Relaxed structures from a DFT study of V on Si's site at the 30° Shockley partial in Si (Fd-3m)

They can include metastable forms and reference structures, such as a clean host or a free molecule. Learned potentials proposed many of the starting structures, and made any amorphous part.

The defect in the dipole's cell (Si575V, charge +1, net moment 2 μB), relaxed in r2SCAN:
576
Lattice="20.5541 -18.8822 0.9265 19.5229 18.8822 -0.7957 0 0 15.3992" pbc="T T T"
Si 11.989 9.029 -0.315
Si 27.571 9.819 -0.262
Si 25.389 6.667 -0.164
Si 25.364 9.017 -0.182
Si 14.229 9.81 -0.204
Si 14.252 12.179 -0.189
Si 16.552 3.532 -0.078
Si 23.239 3.528 -0.054
Si 16.499 5.889 -0.148
Si 23.178 5.881 -0.117
Si 18.725 6.667 -0.119
Si 18.705 9.024 -0.14
Si 20.929 9.805 -0.135
Si 20.937 12.163 -0.111
Si 23.157 12.949 -0.136
Si 16.495 12.951 -0.124
Si 16.553 15.312 -0.057
Si 23.191 15.306 -0.072
Si 21.029 2.741 -0.033
Si 18.794 16.104 -0.028
Si 12.379 -0.41 0.144
Si 18.929 -0.394 0.094
Si 25.768 -0.368 0.109
Si 14.552 0.389 0.075
Si 21.138 0.387 0.083
Si 28.038 0.427 0.122
Si 19.057 -2.748 0.189
Si 12.423 -2.777 0.267
Si 25.796 -2.724 0.283
Si 28.088 -6.66 0.413
Si 10.288 -6.034 0.433
Si 10.283 -3.725 0.434
Si 30.317 -5.837 0.514
Si 30.321 -3.447 0.469
Si 8.049 -6.729 0.554
Si 5.875 -2.772 0.665
Si 32.595 -2.733 0.757
Si 5.947 -0.391 0.842
Si 3.781 0.411 0.933
Si 32.651 -0.371 1.022
Si 39.531 -0.409 1.063
Si 37.334 0.402 1.097
Si 4.061 2.764 1.159
Si 6.33 3.53 1.24
Si 6.375 5.895 1.319
Si 33.092 3.616 1.401
Si 30.9 2.8 1.502
Si 33.139 5.958 1.466
Si 8.625 6.647 1.521
Si 28.71 6.701 1.614
Si 28.694 9.045 1.635
Si 10.872 9.839 1.583
Si 9.182 -0.622 1.714
Si 10.949 2.695 1.681
Si 13.135 5.88 1.683
Si 26.513 5.886 1.748
Si 15.354 9.031 1.734
Si 13.174 3.516 1.766
Si 26.571 3.532 1.81
Si 19.845 5.881 1.815
Si 15.366 6.668 1.76
Si 22.063 6.662 1.806
Si 22.038 9.016 1.787
Si 17.587 9.809 1.781
Si 24.254 9.798 1.751
Si 24.253 12.148 1.771
Si 17.603 12.17 1.804
Si 19.833 12.952 1.821
Si 17.684 2.745 1.869
Si 24.368 2.741 1.87
Si 19.902 3.525 1.877
Si 19.883 15.31 1.891
Si 22.108 16.106 1.875
Si 15.602 -0.398 2.047
Si 22.302 -0.398 1.996
Si 11.244 0.368 2.039
Si 17.81 0.391 2.013
Si 24.516 0.388 1.97
Si 17.957 -16.111 2.083
Si 20.186 -15.316 2.071
Si 20.241 -12.956 2.148
Si 20.189 -3.531 2.121
Si 15.729 -2.753 2.133
Si 22.41 -2.751 2.131
Si 15.825 -12.151 2.193
Si 22.472 -12.172 2.167
Si 15.826 -9.801 2.226
Si 22.495 -9.808 2.199
Si 18.042 -9.021 2.191
Si 24.73 -9.024 2.249
Si 18.021 -6.667 2.182
Si 24.733 -6.655 2.232
Si 13.572 -5.904 2.243
Si 20.24 -5.886 2.175
Si 13.529 -3.55 2.193
Si 26.968 -3.472 2.24
Si 29.294 -0.206 2.152
Si 11.389 -9.065 2.346
Si 26.968 -5.852 2.312
Si 9.168 -2.882 2.325
Si 29.201 -2.603 2.343
Si 29.198 -9.853 2.407
Si 11.376 -6.726 2.369
Si 31.439 -6.66 2.47
Si 6.942 -5.957 2.495
Si 6.959 -3.618 2.54
Si 33.683 -5.895 2.645
Si 33.72 -3.521 2.706
Si 7.251 0.367 2.691
Si 35.987 -2.784 2.796
V 31.534 0.863 2.759
Si 2.709 -0.407 2.85
Si 0.516 0.401 2.898
Si 36.194 -0.422 2.985
Si 34.014 0.423 3.068
Si 7.475 2.707 3.149
Si 34.165 2.802 3.306
Si 32.03 6.709 3.414
Si 9.747 3.433 3.538
Si 29.831 3.609 3.496
Si 9.751 5.824 3.479
Si 29.814 5.949 3.524
Si 11.989 9.029 3.535
Si 11.987 6.648 3.581
Si 14.225 9.819 3.644
Si 27.584 9.808 3.58
Si 14.319 2.737 3.732
Si 27.667 2.74 3.744
Si 16.495 5.884 3.701
Si 23.186 5.88 3.729
Si 18.722 6.664 3.73
Si 25.398 6.67 3.677
Si 18.705 9.023 3.708
Si 25.37 9.021 3.664
Si 20.929 9.806 3.713
Si 14.242 12.192 3.66
Si 20.943 12.165 3.736
Si 23.165 12.95 3.71
Si 16.486 12.957 3.728
Si 21.034 2.741 3.811
Si 16.546 3.525 3.773
Si 23.244 3.525 3.787
Si 16.536 15.319 3.802
Si 23.213 15.309 3.772
Si 18.776 16.107 3.824
Si 18.966 -0.395 3.928
Si 25.575 -0.395 3.938
Si 21.175 0.387 3.912
Si 27.775 0.375 3.874
Si 21.271 -16.114 3.989
Si 16.873 -15.309 4.03
Si 23.514 -15.32 4.016
Si 19.064 -2.75 4.035
Si 12.228 -0.427 4.048
Si 14.443 0.386 3.954
Si 16.911 -12.951 4.105
Si 23.575 -12.961 4.094
Si 19.134 -12.171 4.081
Si 19.146 -9.812 4.114
Si 21.371 -9.032 4.12
Si 21.356 -6.673 4.108
Si 16.906 -5.892 4.108
Si 23.583 -5.895 4.139
Si 16.853 -3.538 4.057
Si 23.539 -3.538 4.077
Si 12.416 -2.773 4.124
Si 25.762 -2.744 4.119
Si 25.817 -12.186 4.161
Si 12.507 -9.838 4.241
Si 25.844 -9.818 4.186
Si 14.713 -9.032 4.162
Si 14.694 -6.68 4.156
Si 28.083 -9.04 4.304
Si 28.092 -6.659 4.262
Si 10.245 -5.914 4.289
Si 10.225 -3.552 4.296
Si 30.335 -3.459 4.305
Si 8.046 -6.726 4.402
Si 30.328 -5.845 4.366
Si 5.916 -2.792 4.506
Si 32.61 -2.742 4.645
Si 6.127 -0.429 4.629
Si 3.918 0.393 4.735
Si 39.449 -0.404 4.922
Si 32.881 -0.404 4.988
Si 37.239 0.403 4.977
Si 4.08 2.756 4.997
Si 30.757 0.539 5.07
Si 6.344 3.521 5.074
Si 6.384 5.889 5.16
Si 33.108 3.611 5.271
Si 33.128 5.952 5.325
Si 30.908 2.843 5.422
Si 8.63 6.646 5.366
Si 10.874 9.838 5.435
Si 10.923 2.681 5.546
Si 13.126 5.869 5.536
Si 28.71 6.691 5.482
Si 28.694 9.037 5.489
Si 13.16 3.501 5.62
Si 26.505 5.894 5.601
Si 15.36 6.661 5.609
Si 15.352 9.027 5.579
Si 22.038 9.015 5.634
Si 17.586 9.805 5.627
Si 24.254 9.795 5.598
Si 24.25 12.145 5.624
Si 17.605 12.167 5.648
Si 17.688 2.745 5.714
Si 24.352 2.742 5.724
Si 19.905 3.525 5.723
Si 26.549 3.542 5.654
Si 19.847 5.881 5.661
Si 22.065 6.661 5.651
Si 19.835 12.952 5.665
Si 19.888 15.311 5.73
Si 22.116 16.108 5.712
Si 17.836 0.392 5.833
Si 17.938 -16.115 5.942
Si 20.171 -15.321 5.924
Si 15.637 -0.399 5.852
Si 22.263 -0.401 5.869
Si 28.832 -0.428 5.87
Si 24.463 0.389 5.851
Si 20.23 -12.962 6
Si 15.819 -12.158 6.048
Si 22.461 -12.177 6.019
Si 22.483 -9.818 6.05
Si 18.038 -9.026 6.044
Si 18.016 -6.671 6.036
Si 20.235 -5.891 6.027
Si 13.535 -3.555 6.041
Si 20.183 -3.535 5.973
Si 15.734 -2.754 5.974
Si 22.401 -2.754 5.982
Si 11.093 0.349 5.989
Si 15.821 -9.807 6.079
Si 24.717 -9.042 6.1
Si 24.708 -6.68 6.08
Si 13.577 -5.909 6.084
Si 26.9 -3.537 6.085
Si 11.388 -9.07 6.169
Si 11.379 -6.732 6.169
Si 26.94 -5.899 6.16
Si 29.135 -2.746 6.177
Si 29.2 -9.854 6.255
Si 31.442 -6.662 6.326
Si 6.936 -5.96 6.348
Si 9.144 -2.872 6.302
Si 6.943 -3.622 6.418
Si 33.685 -5.897 6.51
Si 33.728 -3.526 6.589
Si 2.758 -0.403 6.637
Si 7.091 0.396 6.641
Si 35.986 -2.764 6.662
Si 0.556 0.4 6.694
Si 36.12 -0.398 6.899
Si 9.141 -0.62 6.956
Si 33.91 0.444 6.997
Si 7.447 2.725 7.018
Si 34.156 2.796 7.169
Si 9.745 5.83 7.333
Si 32.023 6.721 7.273
Si 9.732 3.442 7.393
Si 29.826 3.571 7.403
Si 29.819 5.923 7.395
Si 11.984 6.647 7.432
Si 11.991 9.026 7.385
Si 27.572 9.813 7.422
Si 16.501 5.888 7.549
Si 25.387 6.669 7.53
Si 25.364 9.018 7.515
Si 14.231 9.809 7.492
Si 14.256 12.178 7.508
Si 14.333 2.736 7.579
Si 27.645 2.765 7.587
Si 16.554 3.53 7.62
Si 23.232 3.528 7.641
Si 23.177 5.881 7.58
Si 18.727 6.665 7.579
Si 18.706 9.024 7.557
Si 20.93 9.805 7.562
Si 20.937 12.163 7.585
Si 23.157 12.948 7.56
Si 16.497 12.952 7.573
Si 16.558 15.313 7.643
Si 23.191 15.306 7.623
Si 21.024 2.74 7.663
Si 18.798 16.106 7.669
Si 21.28 -16.116 7.829
Si 12.382 -0.41 7.844
Si 18.925 -0.396 7.791
Si 25.583 -0.404 7.791
Si 14.557 0.389 7.775
Si 21.132 0.386 7.777
Si 27.769 0.416 7.765
Si 16.859 -15.313 7.891
Si 23.523 -15.325 7.853
Si 23.578 -12.965 7.937
Si 19.13 -12.173 7.934
Si 16.845 -3.535 7.909
Si 23.529 -3.54 7.929
Si 19.055 -2.75 7.887
Si 16.907 -12.956 7.96
Si 25.821 -12.196 8.006
Si 19.145 -9.815 7.965
Si 25.843 -9.827 8.035
Si 14.707 -9.031 8.014
Si 21.369 -9.034 7.972
Si 14.684 -6.68 8.008
Si 21.354 -6.676 7.959
Si 16.896 -5.89 7.96
Si 23.58 -5.898 7.991
Si 12.424 -2.778 7.966
Si 25.753 -2.755 7.976
Si 12.492 -9.815 8.093
Si 28.084 -6.667 8.114
Si 10.289 -6.035 8.131
Si 10.284 -3.725 8.132
Si 28.082 -9.047 8.155
Si 8.05 -6.733 8.245
Si 30.321 -5.849 8.218
Si 30.322 -3.461 8.172
Si 5.874 -2.772 8.36
Si 32.592 -2.717 8.512
Si 5.946 -0.39 8.533
Si 3.778 0.411 8.621
Si 39.538 -0.407 8.743
Si 37.345 0.401 8.786
Si 32.801 -0.371 8.943
Si 4.06 2.764 8.855
Si 6.329 3.529 8.939
Si 6.375 5.894 9.019
Si 33.108 3.615 9.133
Si 33.132 5.953 9.176
Si 8.625 6.645 9.221
Si 30.902 2.873 9.349
Si 28.693 6.731 9.315
Si 28.685 9.066 9.331
Si 10.875 9.835 9.284
Si 9.181 -0.622 9.412
Si 10.949 2.694 9.381
Si 13.136 5.878 9.383
Si 15.357 9.026 9.43
Si 24.254 9.799 9.449
Si 13.175 3.515 9.465
Si 26.544 3.547 9.515
Si 19.845 5.881 9.514
Si 26.502 5.9 9.451
Si 15.368 6.665 9.458
Si 22.063 6.662 9.506
Si 22.038 9.016 9.485
Si 17.589 9.807 9.478
Si 24.252 12.149 9.469
Si 17.607 12.167 9.5
Si 19.836 12.951 9.519
Si 17.685 2.745 9.57
Si 24.347 2.745 9.573
Si 19.903 3.525 9.578
Si 19.888 15.309 9.587
Si 22.112 16.106 9.572
Si 15.607 -0.397 9.749
Si 22.263 -0.4 9.711
Si 28.82 -0.384 9.722
Si 11.243 0.368 9.738
Si 17.817 0.392 9.717
Si 24.46 0.391 9.697
Si 17.963 -16.115 9.786
Si 20.187 -15.318 9.769
Si 20.239 -12.961 9.847
Si 20.181 -3.534 9.823
Si 15.731 -2.752 9.833
Si 22.398 -2.754 9.836
Si 15.821 -12.154 9.9
Si 22.469 -12.178 9.866
Si 15.823 -9.805 9.928
Si 22.487 -9.818 9.899
Si 18.039 -9.024 9.893
Si 24.719 -9.041 9.949
Si 18.018 -6.67 9.883
Si 24.708 -6.679 9.931
Si 13.573 -5.902 9.942
Si 20.235 -5.89 9.876
Si 13.531 -3.549 9.893
Si 26.9 -3.531 9.94
Si 11.387 -9.06 10.047
Si 26.939 -5.894 10.013
Si 9.167 -2.882 10.023
Si 29.124 -2.713 10.029
Si 30.887 0.614 9.967
Si 29.199 -9.855 10.108
Si 11.376 -6.722 10.069
Si 31.449 -6.666 10.172
Si 6.941 -5.957 10.188
Si 6.958 -3.618 10.236
Si 33.697 -5.908 10.35
Si 33.744 -3.542 10.415
Si 7.245 0.366 10.389
Si 36.011 -2.775 10.498
Si 2.716 -0.407 10.541
Si 0.527 0.401 10.586
Si 36.289 -0.42 10.705
Si 34.128 0.388 10.78
Si 7.473 2.705 10.848
Si 34.202 2.766 10.998
Si 32.029 6.722 11.121
Si 9.745 3.431 11.237
Si 29.792 3.723 11.235
Si 9.751 5.823 11.18
Si 29.789 6.032 11.241
Si 11.991 9.026 11.236
Si 11.986 6.646 11.281
Si 14.231 9.806 11.343
Si 27.577 9.823 11.28
Si 14.32 2.737 11.432
Si 27.658 2.77 11.438
Si 16.495 5.884 11.402
Si 23.183 5.883 11.432
Si 18.723 6.664 11.43
Si 25.393 6.675 11.384
Si 18.706 9.023 11.408
Si 25.367 9.026 11.366
Si 20.93 9.806 11.413
Si 14.254 12.173 11.358
Si 20.943 12.165 11.435
Si 16.494 12.949 11.427
Si 23.166 12.95 11.41
Si 21.031 2.742 11.516
Si 16.547 3.526 11.473
Si 23.239 3.528 11.496
Si 16.552 15.308 11.497
Si 23.213 15.309 11.472
Si 18.789 16.104 11.523
Si 18.969 -0.392 11.642
Si 21.178 0.39 11.64
Si 27.716 0.406 11.626
Si 21.276 -16.114 11.687
Si 16.883 -15.31 11.732
Si 23.517 -15.321 11.714
Si 19.065 -2.747 11.74
Si 12.228 -0.426 11.748
Si 25.542 -0.395 11.659
Si 14.443 0.387 11.654
Si 16.92 -12.953 11.805
Si 23.576 -12.961 11.794
Si 19.139 -12.169 11.781
Si 19.149 -9.811 11.814
Si 21.372 -9.03 11.821
Si 21.355 -6.673 11.81
Si 16.908 -5.888 11.809
Si 23.581 -5.895 11.842
Si 16.855 -3.535 11.759
Si 23.532 -3.538 11.782
Si 12.416 -2.772 11.823
Si 25.753 -2.745 11.831
Si 25.818 -12.187 11.861
Si 12.511 -9.828 11.942
Si 25.844 -9.819 11.887
Si 14.716 -9.024 11.863
Si 14.696 -6.674 11.856
Si 28.084 -9.04 12.005
Si 28.093 -6.661 11.962
Si 10.244 -5.91 11.989
Si 10.224 -3.549 11.996
Si 30.344 -3.454 12.007
Si 8.042 -6.716 12.101
Si 30.331 -5.842 12.059
Si 5.917 -2.794 12.206
Si 32.633 -2.738 12.334
Si 6.124 -0.431 12.329
Si 3.913 0.392 12.437
Si 30.95 0.608 12.429
Si 39.504 -0.409 12.63
Si 33.009 -0.406 12.68
Si 37.319 0.4 12.678
Si 4.08 2.756 12.698
Si 6.343 3.52 12.774
Si 33.141 3.615 12.946
Si 6.383 5.889 12.861
Si 33.146 5.954 13.018
Si 30.942 2.87 13.052
Si 8.629 6.646 13.066
Si 10.873 9.841 13.134
Si 10.921 2.681 13.246
Si 13.126 5.868 13.236
Si 28.693 6.74 13.195
Si 28.686 9.072 13.197
Si 13.159 3.5 13.32
Si 26.505 5.898 13.306
Si 15.36 6.66 13.31
Si 15.353 9.024 13.282
Si 22.037 9.017 13.336
Si 17.587 9.804 13.329
Si 24.253 9.797 13.302
Si 24.248 12.146 13.326
Si 17.688 2.747 13.417
Si 24.357 2.743 13.429
Si 19.905 3.527 13.428
Si 26.551 3.543 13.365
Si 19.846 5.882 13.363
Si 22.064 6.663 13.355
Si 17.608 12.164 13.351
Si 19.837 12.951 13.368
Si 19.891 15.309 13.433
Si 22.118 16.107 13.415
Si 29.026 -0.336 13.481
Si 17.832 0.394 13.539
Si 17.958 -16.114 13.64
Si 20.183 -15.315 13.625
Si 15.635 -0.398 13.554
Si 22.297 -0.394 13.595
Si 24.512 0.393 13.604
Si 20.239 -12.957 13.699
Si 22.468 -12.17 13.718
Si 15.831 -12.148 13.743
Si 22.491 -9.81 13.749
Si 18.044 -9.019 13.744
Si 18.022 -6.665 13.737
Si 20.241 -5.884 13.73
Si 13.535 -3.552 13.741
Si 20.19 -3.529 13.677
Si 15.734 -2.752 13.674
Si 22.41 -2.748 13.693
Si 11.09 0.349 13.688
Si 15.828 -9.799 13.777
Si 24.724 -9.03 13.8
Si 24.722 -6.665 13.78
Si 13.578 -5.904 13.784
Si 26.931 -3.505 13.785
Si 11.388 -9.06 13.87
Si 11.379 -6.724 13.869
Si 26.955 -5.874 13.858
Si 29.166 -2.683 13.86
Si 29.2 -9.853 13.956
Si 31.442 -6.658 14.024
Si 9.143 -2.872 14.002
Si 6.935 -5.959 14.052
Si 6.942 -3.621 14.121
Si 33.693 -5.914 14.2
Si 33.74 -3.553 14.263
Si 7.087 0.395 14.343
Si 35.998 -2.776 14.351
Si 2.765 -0.405 14.35
Si 0.568 0.399 14.413
Si 36.196 -0.415 14.581
Si 9.139 -0.619 14.657
Si 34.009 0.412 14.672
Si 7.446 2.724 14.718
Si 34.171 2.777 14.853
Si 29.835 3.592 15.021
Si 9.744 5.83 15.033
Si 32.035 6.728 14.961
Si 9.731 3.441 15.093
Si 29.831 5.938 15.069
Si 11.983 6.648 15.132
Si 14.332 2.737 15.278
Si 27.679 2.749 15.276
Si 21.285 -16.114 15.533
Si 16.864 -15.311 15.582
Si 23.525 -15.323 15.556
Si 23.581 -12.962 15.638
Si 19.137 -12.167 15.632
Si 16.847 -3.532 15.609
Si 23.563 -3.518 15.631
Si 16.916 -12.953 15.654
Si 25.823 -12.192 15.706
Si 19.153 -9.808 15.664
Si 25.846 -9.822 15.734
Si 14.712 -9.025 15.711
Si 21.378 -9.023 15.672
Si 14.686 -6.676 15.707
Si 21.369 -6.663 15.659
Si 16.899 -5.887 15.659
Si 23.598 -5.879 15.691
Si 12.498 -9.809 15.789
Si 28.083 -9.041 15.854
